Relaxed structures: La2Ru3Ni

One point defect at a time was put into La2Ru3Ni: Ni vacancy; Ru-on-La antisite. The perfect cell has 24 atoms. Its lattice was held, and the atoms relaxed.

La2Ru3Ni (R-3m), relaxed in r2SCAN+rVV10:
{"group": "R-3m", "cell": {"a": 5.281, "c": 13.385}, "sites": [["La", "6c", 0, 0, 0.378], ["Ni", "3a", 0, 0, 0], ["Ru", "9d", 0, 0.5, 0.5]]}

A neutral Ni vacancy in La2Ru3Ni (R-3m), 24-atom cell, relaxed in r2SCAN:
{"group": "R-3m", "cell": {"a": 10.598, "c": 13.467}, "sites": [["La", "6c", 0, 0, 0.3824], ["La", "18h", 0.0071, 0.5036, 0.6219], ["Ni", "9e", 0, 0.5, 0], ["Ru", "18g", 0, 0.2534, 0.5], ["Ru", "18h", 0.0824, 0.1648, 0.1754]]}

A neutral Ni vacancy in La2Ru3Ni (R-3m), 24-atom cell, relaxed in PBEsol:
{"group": "R-3m", "cell": {"a": 10.521, "c": 13.255}, "sites": [["La", "6c", 0, 0, 0.3813], ["La", "18h", 0.0071, 0.5036, 0.6228], ["Ni", "9e", 0, 0.5, 0], ["Ru", "18g", 0, 0.253, 0.5], ["Ru", "18h", 0.0824, 0.1648, 0.1748]]}

A neutral Ni vacancy in La2Ru3Ni (R-3m), 24-atom cell, relaxed in r2SCAN+rVV10:
{"group": "R-3m", "cell": {"a": 10.562, "c": 13.385}, "sites": [["La", "6c", 0, 0, 0.3819], ["La", "18h", 0.0073, 0.5037, 0.6222], ["Ni", "9e", 0, 0.5, 0], ["Ru", "18g", 0, 0.2532, 0.5], ["Ru", "18h", 0.0824, 0.1648, 0.175]]}

A neutral Ru-on-La antisite in La2Ru3Ni (R-3m), 24-atom cell, relaxed in r2SCAN:
{"group": "R3m", "cell": {"a": 10.598, "c": 13.467}, "sites": [["La", "3a", 0, 0, 0.6354], ["La", "9b", 0.1716, 0.3432, 0.7041], ["La", "9b", 0.185, 0.3701, 0.9576], ["Ni", "3a", 0, 0, 0.991], ["Ni", "9b", 0.0034, 0.5017, 0.9982], ["Ru", "3a", 0, 0, 0.4369], ["Ru", "9b", 0.0836, 0.1672, 0.1594], ["Ru", "9b", 0.1701, 0.085, 0.8351], ["Ru", "18c", 0.0892, 0.4223, 0.1622]]}

A neutral Ru-on-La antisite in La2Ru3Ni (R-3m), 24-atom cell, relaxed in PBEsol:
{"group": "R3m", "cell": {"a": 10.521, "c": 13.255}, "sites": [["La", "3a", 0, 0, 0.631], ["La", "9b", 0.1698, 0.3396, 0.7053], ["La", "9b", 0.1778, 0.3557, 0.9578], ["Ni", "3a", 0, 0, 0.9938], ["Ni", "9b", 0.0099, 0.505, 0.9986], ["Ru", "3a", 0, 0, 0.425], ["Ru", "9b", 0.0829, 0.1658, 0.1651], ["Ru", "9b", 0.1701, 0.085, 0.8347], ["Ru", "18c", 0.09, 0.4222, 0.1609]]}

A neutral Ru-on-La antisite in La2Ru3Ni (R-3m), 24-atom cell, relaxed in r2SCAN+rVV10:
{"group": "R3m", "cell": {"a": 10.562, "c": 13.385}, "sites": [["La", "3a", 0, 0, 0.6332], ["La", "9b", 0.1707, 0.3415, 0.7048], ["La", "9b", 0.1816, 0.3631, 0.9576], ["Ni", "3a", 0, 0, 0.9921], ["Ni", "9b", 0.0072, 0.5036, 0.9984], ["Ru", "3a", 0, 0, 0.4314], ["Ru", "9b", 0.0832, 0.1665, 0.1621], ["Ru", "9b", 0.1701, 0.0851, 0.8351], ["Ru", "18c", 0.0896, 0.4222, 0.1616]]}
